Relaxed structures: Al0.0625Ga0.9375As0.5Sb0.5/In0.25Ga0.75As on InP(001)

Each layer is strained to the substrate's lattice, and an alloy is one quasirandom cell.

A superlattice of the two layers (Al2As34Ga39In7Sb14), relaxed in r2SCAN:
96
Lattice="8.3226 0 0 0 8.3226 0 0 0 34.5475" pbc="T T T"
Ga 4.272 0.003 0.741
Al 8.193 0.026 0.734
Ga 8.271 4.12 0.692
Ga 4.213 4.163 0.704
Sb 2.087 0.022 2.194
As 6.231 0.033 2.215
Sb 2.088 4.135 2.201
Sb 6.238 4.149 2.3
Ga 6.17 1.96 3.742
Ga 2.078 6.242 3.725
Ga 6.243 6.382 3.654
Ga 2.183 2.074 3.807
As 4.199 2.034 5.216
Sb 4.187 6.268 5.236
Sb 8.295 6.282 5.249
Sb 8.312 2.043 5.251
Ga 4.267 4.043 6.632
Ga 4.163 0.098 6.74
Ga 8.205 4.159 6.75
Ga 0.008 0.004 6.856
As 6.214 0.028 8.144
Sb 2.111 4.139 8.141
As 6.198 4.126 8.149
As 2.117 0.036 8.154
Ga 6.15 6.247 9.459
Ga 2.084 1.981 9.636
Ga 6.232 2.067 9.55
Ga 2.19 6.355 9.554
As 4.186 2.039 10.944
As 4.2 6.29 10.943
As 8.291 2.035 10.952
Sb 8.301 6.264 10.977
Ga 4.161 4.162 12.209
Ga 4.255 0.009 12.377
Ga 0.009 4.032 12.365
Al 8.2 0.121 12.482
Sb 6.185 4.133 13.82
Sb 2.113 0.036 13.899
As 6.193 0.054 13.894
Sb 2.148 4.117 13.855
Ga 6.221 6.325 15.244
Ga 6.104 2.025 15.378
Ga 2.105 6.223 15.379
Ga 2.247 2.089 15.502
Sb 8.296 2.144 16.803
Sb 8.277 6.182 16.821
Sb 4.214 6.256 16.901
As 4.22 2.063 16.963
Ga 4.214 0.074 18.424
Ga 4.224 4.084 18.385
Ga 8.251 4.148 18.438
In 8.284 0.014 18.498
As 2.087 4.145 19.661
As 2.203 0.021 19.797
As 6.223 4.135 19.884
As 6.134 0.027 19.973
In 2.092 2.119 21.302
Ga 6.217 2.098 21.335
In 2.112 6.209 21.26
Ga 6.202 6.226 21.259
As 4.265 6.226 22.739
As 8.213 6.24 22.675
As 4.243 2.097 22.789
As 8.231 2.083 22.754
Ga 4.207 4.182 24.095
Ga 8.264 4.188 24.071
Ga 4.207 8.301 24.092
Ga 8.269 8.296 24.072
As 2.083 4.255 25.347
As 2.074 8.228 25.371
As 6.229 4.166 25.482
As 6.243 8.321 25.504
In 2.099 2.094 26.823
Ga 6.229 2.099 26.838
Ga 2.096 6.225 26.809
Ga 6.232 6.226 26.834
As 8.317 6.153 28.141
As 8.221 2.175 28.229
As 4.174 6.24 28.212
As 4.268 2.08 28.305
Ga 4.2 4.185 29.619
Ga 8.274 4.186 29.611
Ga 4.22 8.296 29.618
In 8.27 8.301 29.622
As 2.073 4.171 30.891
As 2.181 8.314 30.946
As 6.237 4.19 31.055
As 6.148 8.299 31.145
Ga 6.211 2.104 32.432
In 2.101 2.088 32.456
In 2.081 6.236 32.487
Ga 6.228 6.221 32.488
As 4.27 2.088 33.924
As 8.206 2.064 33.872
As 4.263 6.239 33.94
As 8.21 6.246 33.946
